Relaxed crystal structures

LiY2AgTe4 (P-4), relaxed in r2SCAN+rVV10:
{"group": "P-4", "cell": {"a": 7.241, "c": 4.523}, "sites": [["Ag", "1a", 0, 0, 0], ["Li", "1c", 0.5, 0.5, 0], ["Y", "2g", 0, 0.5, 0.773], ["Te", "4h", 0.2046, 0.7014, 0.2676]]}

Sr2AgAsTe (P63/mmc), relaxed in r2SCAN+rVV10:
{"group": "P6_3/mmc", "cell": {"a": 4.57, "c": 16.154}, "sites": [["Sr", "4f", "1/3", "2/3", 0.1222], ["Ag", "2b", 0, 0, 0.25], ["As", "2d", "1/3", "2/3", 0.75], ["Te", "2a", 0, 0, 0]]}

LiSr4AgAs2Te2 (Pmmn), relaxed in r2SCAN+rVV10:
{"group": "Pmmn", "origin": 2, "cell": {"a": 4.559, "b": 16.102, "c": 7.892}, "sites": [["Ag", "2a", 0.25, 0.25, 0.2481], ["Li", "2b", 0.25, 0.75, 0.2465], ["As", "2a", 0.25, 0.25, 0.9096], ["As", "2b", 0.25, 0.75, 0.5754], ["Te", "4e", 0.25, -0.0017, 0.2487], ["Sr", "4e", 0.25, 0.1217, 0.5804], ["Sr", "4e", 0.25, 0.8767, 0.9138]]}

Li2Sr2AgAsTe2 (P63/mmc), relaxed in r2SCAN+rVV10:
{"group": "P6_3/mmc", "cell": {"a": 4.567, "c": 23.698}, "sites": [["Sr", "4e", 0, 0, 0.1628], ["Ag", "2c", "1/3", "2/3", 0.25], ["As", "2d", "1/3", "2/3", 0.75], ["Te", "4f", "1/3", "2/3", 0.0787], ["Li", "4f", "1/3", "2/3", 0.9603]]}

Li2Ba2AgAsTe2 (P63/mmc), relaxed in r2SCAN+rVV10:
{"group": "P6_3/mmc", "cell": {"a": 4.669, "c": 24.847}, "sites": [["Ba", "4e", 0, 0, 0.161], ["Ag", "2c", "1/3", "2/3", 0.25], ["As", "2d", "1/3", "2/3", 0.75], ["Te", "4f", "1/3", "2/3", 0.0745], ["Li", "4f", "1/3", "2/3", 0.9618]]}

Li2Ba2AgAsTe2 (P63/mmc), relaxed in r2SCANh:
{"group": "P6_3/mmc", "cell": {"a": 4.694, "c": 24.988}, "sites": [["Ba", "4e", 0, 0, 0.1609], ["Ag", "2c", "1/3", "2/3", 0.25], ["As", "2d", "1/3", "2/3", 0.75], ["Te", "4f", "1/3", "2/3", 0.0745], ["Li", "4f", "1/3", "2/3", 0.9619]]}

Ba2SrAgAsTe2 (P63/mmc), relaxed in r2SCAN+rVV10:
{"group": "P6_3/mmc", "cell": {"a": 4.71, "c": 24.95}, "sites": [["Sr", "2a", 0, 0, 0], ["Ba", "4f", "2/3", "1/3", 0.162], ["Ag", "2c", "1/3", "2/3", 0.25], ["As", "2b", 0, 0, 0.25], ["Te", "4f", "1/3", "2/3", 0.0769]]}

NaBa4AgAs2Te2 (Pmmn), relaxed in r2SCAN+rVV10:
{"group": "Pmmn", "origin": 2, "cell": {"a": 4.807, "b": 16.931, "c": 8.408}, "sites": [["Ag", "2a", 0.25, 0.25, 0.2507], ["Na", "2b", 0.25, 0.75, 0.2455], ["As", "2a", 0.25, 0.25, 0.9303], ["As", "2b", 0.25, 0.75, 0.5897], ["Te", "4e", 0.25, -0.0054, 0.2513], ["Ba", "4e", 0.25, 0.1212, 0.573], ["Ba", "4e", 0.25, 0.8775, 0.9108]]}

Sr3AgAsTe2 (P63/mmc), relaxed in r2SCAN+rVV10:
{"group": "P6_3/mmc", "cell": {"a": 4.602, "c": 23.923}, "sites": [["Sr", "2a", 0, 0, 0], ["Sr", "4f", "2/3", "1/3", 0.1641], ["Ag", "2c", "1/3", "2/3", 0.25], ["As", "2b", 0, 0, 0.25], ["Te", "4f", "1/3", "2/3", 0.0821]]}

Li2Ba2AgAsTe2 (P3m1), relaxed in r2SCAN+rVV10:
{"group": "P3m1", "cell": {"a": 4.639, "c": 12.615}, "sites": [["As", "1a", 0, 0, 0], ["Ag", "1b", "1/3", "2/3", 0.0209], ["Li", "1c", "2/3", "1/3", 0.0951], ["Li", "1a", 0, 0, 0.2124], ["Te", "1c", "2/3", "1/3", 0.3076], ["Ba", "1a", 0, 0, 0.4857], ["Te", "1b", "1/3", "2/3", 0.6562], ["Ba", "1c", "2/3", "1/3", 0.8272]]}

Li2Ba2AgAsTe2 (P63mc), relaxed in r2SCAN+rVV10:
{"group": "P6_3mc", "cell": {"a": 4.659, "c": 24.872}, "sites": [["As", "2b", "1/3", "2/3", 0], ["Ag", "2b", "2/3", "1/3", 0.0099], ["Li", "2a", 0, 0, 0.046], ["Li", "2b", "1/3", "2/3", 0.1105], ["Te", "2a", 0, 0, 0.1531], ["Ba", "2b", "2/3", "1/3", 0.2394], ["Te", "2b", "1/3", "2/3", 0.3257], ["Ba", "2a", 0, 0, 0.4119]]}

Li2Ba2AgAsTe2 (P-3m1), relaxed in r2SCAN+rVV10:
{"group": "P-3m1", "cell": {"a": 4.67, "c": 24.849}, "sites": [["Ba", "1a", 0, 0, 0], ["Ag", "2d", "1/3", "2/3", 0.0888], ["As", "2d", "2/3", "1/3", 0.0886], ["Ba", "2c", 0, 0, 0.1776], ["Te", "2d", "1/3", "2/3", 0.2642], ["Li", "2d", "2/3", "1/3", 0.3005], ["Li", "2d", "1/3", "2/3", 0.3769], ["Te", "2d", "2/3", "1/3", 0.4132], ["Ba", "1b", 0, 0, 0.5]]}
